Relaxed structures: P63/mmc C(0001) on I41/amd TiO2(101)

15 cells of C(0001) on 4 of TiO2(101), with [11-20] along [13-1]; the film is strained by +3.9% and −4.8% in the plane and −0.2% along its normal. The learned potential PET-MAD placed the film on the substrate, for up to three pairs of terminations. DFT then relaxed up to 6 Å on each side of the interface, with the rest of the substrate held and the rest of the film rigid, and the same atoms of each slab alone.

The interface (C120O96Ti48), relaxed in r2SCAN+rVV10:
264
Lattice="-5.678 5.1208 0 -9.4633 -5.1208 0 0 0 48" pbc="T T F"
O -9.468 -4.171 7.165
O -11.36 0.949 7.165
O -7.575 0.949 7.165
O -3.79 0.949 7.165
O -11.358 -2.058 7.798
O -7.573 -2.058 7.798
O -9.466 3.062 7.798
O -5.68 3.062 7.798
Ti -9.467 -2.56 8.02
Ti -5.682 -2.56 8.02
Ti -7.574 2.561 8.02
Ti -3.789 2.561 8.02
O -13.252 -0.605 8.569
O -9.466 -0.605 8.569
O -5.681 -0.605 8.569
O -1.896 -0.605 8.569
Ti -11.365 -0.228 8.587
Ti -7.579 -0.228 8.587
Ti -3.794 -0.228 8.587
Ti -5.687 4.893 8.587
O -9.465 -3.495 9.528
O -11.358 1.625 9.528
O -7.572 1.625 9.528
O -3.787 1.625 9.528
O -11.357 -0.619 10.626
O -7.572 -0.619 10.626
O -3.787 -0.619 10.626
O -5.679 4.502 10.626
Ti -9.459 -3.983 11.423
Ti -11.352 1.137 11.423
Ti -7.566 1.138 11.423
Ti -3.781 1.138 11.423
O -7.571 -3.581 11.549
O -9.463 1.54 11.549
O -5.678 1.54 11.549
O -1.893 1.54 11.549
O -9.463 -2.102 12.105
O -5.678 -2.102 12.105
O -7.571 3.019 12.105
O -3.785 3.019 12.105
Ti -11.356 -1.735 12.251
Ti -7.571 -1.735 12.251
Ti -3.785 -1.735 12.251
Ti -5.678 3.386 12.251
O -9.463 -5.012 12.984
O -11.356 0.108 12.984
O -7.571 0.108 12.984
O -3.785 0.108 12.984
O -11.356 -2.068 14.155
O -7.571 -2.068 14.155
O -9.463 3.053 14.155
O -5.678 3.053 14.155
Ti -11.356 -0.224 14.889
Ti -7.571 -0.224 14.889
Ti -3.785 -0.224 14.889
Ti -5.678 4.897 14.889
O -13.249 0.143 15.035
O -9.463 0.143 15.035
O -5.678 0.143 15.035
O -1.893 0.143 15.035
O -9.463 -3.501 15.622
O -11.356 1.62 15.622
O -7.571 1.62 15.622
O -3.785 1.62 15.622
Ti -11.356 -3.134 15.768
Ti -7.571 -3.134 15.768
Ti -9.463 1.987 15.768
Ti -5.678 1.987 15.768
O -11.356 -1.291 16.501
O -7.571 -1.291 16.501
O -3.785 -1.291 16.501
O -5.678 3.83 16.501
O -7.571 -3.467 17.673
O -9.463 1.654 17.673
O -5.678 1.654 17.673
O -1.893 1.654 17.673
Ti -11.356 -1.623 18.406
Ti -7.571 -1.623 18.406
Ti -3.785 -1.623 18.406
Ti -5.678 3.498 18.406
O -13.249 -1.256 18.552
O -9.463 -1.256 18.552
O -5.678 -1.256 18.552
O -7.571 3.865 18.552
O -9.463 -4.9 19.139
O -11.356 0.221 19.139
O -7.571 0.22 19.139
O -3.785 0.22 19.139
Ti -13.249 0.588 19.285
Ti -9.463 0.588 19.285
Ti -5.678 0.588 19.285
Ti -1.893 0.588 19.285
O -11.356 -2.69 20.019
O -7.571 -2.69 20.019
O -9.463 2.431 20.019
O -5.678 2.431 20.019
O -13.249 0.255 21.19
O -9.463 0.255 21.19
O -5.678 0.255 21.19
O -1.893 0.255 21.19
Ti -11.356 -3.022 21.923
Ti -7.571 -3.022 21.923
Ti -9.463 2.099 21.923
Ti -5.678 2.099 21.923
O -9.461 -2.667 22.049
O -3.785 2.454 22.049
O -5.676 -2.666 22.055
O -7.57 2.455 22.056
O -11.355 -1.184 22.629
O -7.568 -1.185 22.642
O -3.783 -1.184 22.645
O -5.678 3.937 22.638
Ti -13.248 -0.781 22.749
Ti -9.461 -0.782 22.752
Ti -5.675 -0.773 22.76
Ti -1.892 -0.771 22.759
O -9.459 0.983 23.549
O -13.248 0.982 23.55
O -5.67 0.982 23.555
O -1.892 0.985 23.555
O -13.241 -1.265 24.645
O -9.474 -1.265 24.647
O -5.67 -1.256 24.668
O -7.559 3.87 24.67
O -9.463 -4.123 25.612
Ti -13.244 0.626 25.559
Ti -9.454 0.629 25.557
Ti -5.673 0.617 25.586
Ti -1.887 0.619 25.59
O -11.349 0.996 25.616
O -7.559 1.004 25.602
O -3.78 0.992 25.616
Ti -9.459 -2.167 26.18
Ti -5.671 -2.17 26.195
Ti -7.561 2.954 26.193
Ti -3.781 2.952 26.174
O -11.353 -2.676 26.394
O -7.564 -2.68 26.372
O -9.453 2.437 26.393
O -5.671 2.435 26.406
O -13.263 -0.55 26.99
O -5.673 -0.553 27.028
O -1.889 -0.556 27.034
O -9.425 -0.541 26.985
C -8.182 -3.841 29.578
C -8.689 -2.482 29.551
C -10.078 -2.132 29.59
C -10.582 -0.772 29.584
C -11.965 -0.426 29.602
C -12.474 0.929 29.559
C -5.896 -3.143 29.697
C -7.785 -1.435 29.703
C -9.68 0.271 29.724
C -9.069 -4.882 29.811
C -10.963 -3.178 29.814
C -6.409 -1.793 29.848
C -12.855 -1.467 29.823
C -8.303 -0.092 29.856
C -10.196 1.617 29.851
C -0.979 0.602 29.975
C -2.873 2.309 29.974
C -4.765 4.017 29.975
C -5.531 -0.768 30.173
C -7.426 0.936 30.167
C -9.317 2.644 30.167
C -4.152 -1.127 30.286
C -1.866 -0.425 30.265
C -3.25 -0.073 30.337
C -6.047 0.579 30.286
C -3.76 1.281 30.261
C -5.144 1.632 30.338
C -7.936 2.288 30.282
C -5.651 2.988 30.262
C -7.035 3.343 30.336
C -7.676 -3.264 33.021
C -9.061 -2.914 33.035
C -9.567 -1.557 33.023
C -10.953 -1.208 33.037
C -11.458 0.15 33.023
C -12.845 0.501 33.034
C -9.95 -3.956 33.234
C -11.845 -2.25 33.233
C -6.78 -2.22 33.18
C -13.736 -0.542 33.234
C -8.669 -0.512 33.181
C -10.563 1.196 33.181
C -5.404 -2.58 33.317
C -7.293 -0.875 33.32
C -9.188 0.833 33.318
C -1.862 1.527 33.378
C -3.756 3.234 33.38
C -5.648 4.941 33.379
C -4.519 -1.553 33.597
C -6.413 0.156 33.597
C -2.748 0.497 33.643
C -8.306 1.862 33.595
C -4.641 2.203 33.642
C -6.534 3.909 33.642
C -2.238 -0.856 33.716
C -5.032 -0.202 33.69
C -4.131 0.85 33.715
C -6.926 1.506 33.688
C -6.023 2.556 33.714
C -8.816 3.213 33.69
C -8.556 -4.184 36.863
C -9.07 -2.834 36.862
C -10.449 -2.477 36.863
C -6.799 -2.151 36.862
C -8.178 -1.794 36.863
C -4.528 -1.468 36.862
C -10.963 -1.127 36.862
C -5.907 -1.111 36.863
C -12.342 -0.77 36.863
C -2.257 -0.785 36.862
C -8.692 -0.444 36.862
C -3.635 -0.429 36.863
C -10.071 -0.087 36.863
C -6.421 0.239 36.862
C -1.364 0.254 36.863
C -12.856 0.58 36.862
C -7.799 0.595 36.863
C -4.15 0.922 36.862
C -10.585 1.263 36.862
C -5.528 1.278 36.863
C -11.963 1.62 36.863
C -1.878 1.604 36.862
C -8.313 1.946 36.862
C -3.257 1.961 36.863
C -9.692 2.302 36.863
C -6.042 2.629 36.862
C -7.421 2.985 36.863
C -3.771 3.311 36.862
C -5.15 3.668 36.863
C -5.664 5.018 36.862
C -10.12 -4.058 40.439
C -7.849 -3.375 40.439
C -9.227 -3.018 40.439
C -5.577 -2.692 40.439
C -12.012 -2.351 40.439
C -6.956 -2.335 40.439
C -9.741 -1.668 40.439
C -4.685 -1.652 40.439
C -11.12 -1.311 40.439
C -7.47 -0.985 40.439
C -2.414 -0.969 40.439
C -13.905 -0.644 40.439
C -8.849 -0.628 40.439
C -5.199 -0.302 40.439
C -11.634 0.039 40.439
C -6.578 0.055 40.439
C -13.013 0.396 40.439
C -2.928 0.381 40.439
C -9.363 0.722 40.439
C -4.306 0.738 40.439
C -10.741 1.079 40.439
C -7.092 1.405 40.439
C -2.035 1.42 40.439
C -8.47 1.762 40.439
C -4.82 2.087 40.439
C -6.199 2.445 40.439
C -8.984 3.112 40.439
C -3.928 3.127 40.439
C -6.713 3.794 40.439
C -5.821 4.834 40.439

The strained slab of P63/mmc C(0001) alone (C120), relaxed in r2SCAN+rVV10:
120
Lattice="-5.678 5.1208 0 -9.4633 -5.1208 0 0 0 25.6" pbc="T T F"
C -8.073 -3.744 7.524
C -8.576 -2.384 7.524
C -9.965 -2.036 7.524
C -10.469 -0.676 7.524
C -11.858 -0.329 7.525
C -12.362 1.031 7.523
C -8.969 -4.786 7.733
C -10.861 -3.079 7.733
C -5.791 -3.045 7.732
C -12.755 -1.371 7.733
C -7.684 -1.337 7.732
C -9.575 0.369 7.732
C -6.309 -1.701 7.9
C -8.2 0.007 7.9
C -0.88 0.698 7.902
C -10.094 1.712 7.9
C -2.772 2.407 7.902
C -4.666 4.112 7.902
C -5.43 -0.678 8.234
C -1.759 -0.326 8.235
C -7.321 1.03 8.233
C -3.65 1.382 8.235
C -9.216 2.737 8.233
C -5.544 3.088 8.237
C -4.047 -1.03 8.339
C -3.143 0.027 8.341
C -5.938 0.676 8.339
C -5.034 1.734 8.34
C -7.832 2.383 8.339
C -6.927 3.441 8.341
C -7.539 -3.161 11.013
C -8.925 -2.811 11.007
C -9.433 -1.454 11.013
C -10.819 -1.104 11.007
C -11.327 0.253 11.012
C -12.713 0.603 11.006
C -9.821 -3.855 11.181
C -11.713 -2.149 11.182
C -6.645 -2.119 11.208
C -13.607 -0.442 11.182
C -8.539 -0.412 11.208
C -10.432 1.294 11.207
C -11.196 -3.494 11.328
C -13.088 -1.786 11.329
C -14.982 -0.079 11.329
C -5.271 -2.482 11.357
C -7.164 -0.775 11.356
C -9.057 0.932 11.356
C -4.388 -1.45 11.633
C -6.282 0.257 11.633
C -2.615 0.599 11.616
C -8.174 1.963 11.633
C -4.507 2.306 11.615
C -6.401 4.012 11.616
C -2.104 -0.752 11.705
C -4.899 -0.097 11.714
C -3.996 0.955 11.705
C -6.792 1.609 11.715
C -5.888 2.661 11.705
C -8.684 3.315 11.714
C -8.327 -4.03 14.873
C -11.112 -3.363 14.873
C -8.841 -2.68 14.873
C -10.22 -2.323 14.873
C -6.57 -1.997 14.873
C -13.005 -1.656 14.873
C -7.948 -1.641 14.873
C -4.299 -1.315 14.873
C -10.734 -0.973 14.873
C -5.677 -0.958 14.873
C -12.112 -0.617 14.873
C -2.027 -0.632 14.873
C -8.462 -0.29 14.873
C -3.406 -0.275 14.873
C -14.897 0.051 14.873
C -9.841 0.066 14.873
C -6.191 0.392 14.873
C -1.135 0.408 14.873
C -12.626 0.734 14.873
C -7.57 0.749 14.873
C -3.92 1.075 14.873
C -10.355 1.416 14.873
C -5.299 1.432 14.873
C -11.734 1.773 14.873
C -8.084 2.099 14.873
C -3.028 2.115 14.873
C -9.463 2.456 14.873
C -5.813 2.782 14.873
C -7.191 3.139 14.873
C -4.92 3.821 14.873
C -9.89 -3.904 18.449
C -7.619 -3.221 18.449
C -8.998 -2.864 18.449
C -5.348 -2.538 18.449
C -11.783 -2.197 18.449
C -6.727 -2.181 18.449
C -9.512 -1.514 18.449
C -4.455 -1.499 18.449
C -10.89 -1.157 18.449
C -7.241 -0.831 18.449
C -2.184 -0.816 18.449
C -13.676 -0.49 18.449
C -8.619 -0.475 18.449
C -4.969 -0.149 18.449
C -11.404 0.193 18.449
C -6.348 0.208 18.449
C -12.783 0.55 18.449
C -2.698 0.534 18.449
C -9.133 0.875 18.449
C -4.077 0.891 18.449
C -10.512 1.232 18.449
C -6.862 1.558 18.449
C -1.806 1.574 18.449
C -8.241 1.915 18.449
C -4.591 2.241 18.449
C -5.97 2.598 18.449
C -8.755 3.265 18.449
C -3.698 3.281 18.449
C -6.484 3.948 18.449
C -5.591 4.988 18.449
